Relaxed surfaces of LaGaTe2 (Cmcm)

Miller indices refer to the conventional cell with roughly a = 4.5 Å, b = 26.6 Å, c = 4.3 Å. A slab's termination, or an adsorbate's site, needn't be the most stable one. Unless it was free, the lattice is the bulk crystal's, which may come from another functional.

A (010) slab (2 Ga, 2 La and 4 Te atoms), relaxed in r2SCAN+rVV10:
8
Lattice="4.4345 0 0 0 4.4829 0 0 0 26.3343" pbc="T T F"
Te 1.109 0 7.708
La 3.326 2.241 8.667
Te 1.109 2.241 11.038
Ga 1.109 0 12.662
Ga 3.326 0 13.672
Te 3.326 2.241 15.297
La 1.109 2.241 17.668
Te 3.326 0 18.627

A (111) slab (8 Ga, 8 La and 16 Te atoms), relaxed in r2SCAN+rVV10:
32
Lattice="6.3056 0 0 -1.5935 13.2967 0 0 0 27.0994" pbc="T T F"
Te 3.48 10.901 7.935
Te 2.215 4.789 8.517
La 5.383 4.346 8.815
Ga 1.448 12.406 8.768
Te -0.886 7.504 8.912
La 2.278 8.086 9.232
Ga -0.91 12.066 9.527
Te 4.092 1.428 9.846
Te 0.797 10.349 11.077
Ga 4.071 13.052 11.335
La 2.409 3.685 11.667
Te 5.559 4.455 11.87
Te 2.392 6.958 12.171
La -0.768 7.745 12.226
Ga 2.485 11.8 12.73
Te 0.948 1.118 13.013
Te 3.969 9.936 14.086
Ga 0.839 12.551 14.369
La 5.685 3.31 14.873
Te 2.525 4.096 14.929
Te -0.642 6.599 15.229
La 2.508 7.37 15.432
Ga -0.747 11.299 15.765
Te 4.12 0.705 16.022
Te 0.826 9.626 17.254
Ga 4.234 12.285 17.573
La 2.64 2.969 17.867
Te 5.803 3.55 18.187
La -0.465 6.708 18.284
Ga 1.876 11.945 18.331
Te 2.703 6.265 18.582
Te 1.437 0.154 19.164

A (101) slab (14 Ga, 14 La and 28 Te atoms), relaxed in r2SCAN+rVV10:
56
Lattice="6.3056 0 0 0 26.4058 0 0 0 25.0979" pbc="T T F"
Te 4.304 5.139 7.633
Te 1.151 8.064 7.633
Te 4.42 15.136 7.868
Te 1.267 24.473 7.868
La 1.125 4.86 8.037
La 4.277 8.343 8.037
Ga 0.175 13.585 8.539
Ga 3.327 26.023 8.539
Ga 2.53 13.82 9.347
Te 2.419 18.502 9.295
Te 5.572 21.107 9.295
Ga 5.683 25.788 9.347
Te 2.317 2.079 9.379
Te 5.47 11.124 9.379
La 5.571 17.827 9.476
La 2.418 21.781 9.476
La 4.011 4.522 10.918
La 0.858 8.681 10.918
Ga 0.736 0.561 11.019
Te 0.861 5.358 11.04
Te 4.014 7.845 11.04
Ga 3.889 12.642 11.019
Te 0.803 15.355 11.052
Te 3.956 24.253 11.052
Te 5.492 2.147 12.549
Te 2.339 11.056 12.549
Ga 5.492 13.715 12.549
La 2.339 17.82 12.549
Te 5.492 18.536 12.549
Te 2.339 21.073 12.549
La 5.492 21.789 12.549
Ga 2.339 25.894 12.549
Te 3.874 15.355 14.046
Te 0.722 24.253 14.046
Ga 3.942 0.561 14.079
Te 3.817 5.358 14.058
Te 0.664 7.845 14.058
Ga 0.789 12.642 14.079
La 0.667 4.522 14.18
La 3.819 8.681 14.18
La 5.412 17.827 15.622
La 2.259 21.781 15.622
Te 2.361 2.079 15.719
Te 5.514 11.124 15.719
Ga 2.147 13.82 15.751
Te 2.259 18.502 15.803
Te 5.411 21.107 15.803
Ga 5.3 25.788 15.751
Ga 4.503 13.585 16.559
Ga 1.351 26.023 16.559
La 3.553 4.86 17.061
La 0.4 8.343 17.061
Te 0.258 15.136 17.23
Te 3.411 24.473 17.23
Te 0.374 5.139 17.465
Te 3.526 8.064 17.465

A (131) slab (8 Ga, 8 La and 16 Te atoms), relaxed in r2SCAN+rVV10:
32
Lattice="6.3056 0 0 1.5251 14.0242 0 0 0 26.3685" pbc="T T F"
Te 2.208 1.457 8.14
La 5.35 0.877 8.341
Ga 3.103 9.981 8.719
Te 5.375 11.849 8.681
Te 4.106 7.506 8.78
Te 5.5 3.962 9.031
La 2.374 4.58 9.427
Ga 7.101 10.061 9.71
Ga 5.687 8.343 10.792
La 3.963 13.754 11.021
Te 5.595 0.447 11.351
Te 0.961 6.365 11.703
Te 2.5 10.945 11.769
Te 2.472 2.863 12.08
La 5.621 3.626 12.309
Ga 4.126 8.889 12.624
Ga 2.453 7.466 13.745
La 7.264 12.729 14.059
Te 4.107 13.492 14.289
Te 4.08 5.41 14.6
Te 5.618 9.99 14.666
Te 5.765 1.884 15.017
La 2.616 2.6 15.347
Ga 0.892 8.011 15.577
Ga 5.784 6.294 16.659
La 4.205 11.775 16.942
Te 7.385 12.393 17.338
Ga 3.477 6.374 17.649
Te 2.473 8.848 17.588
Te 1.204 4.506 17.688
La 6.009 1.454 18.027
Te 2.847 0.873 18.228
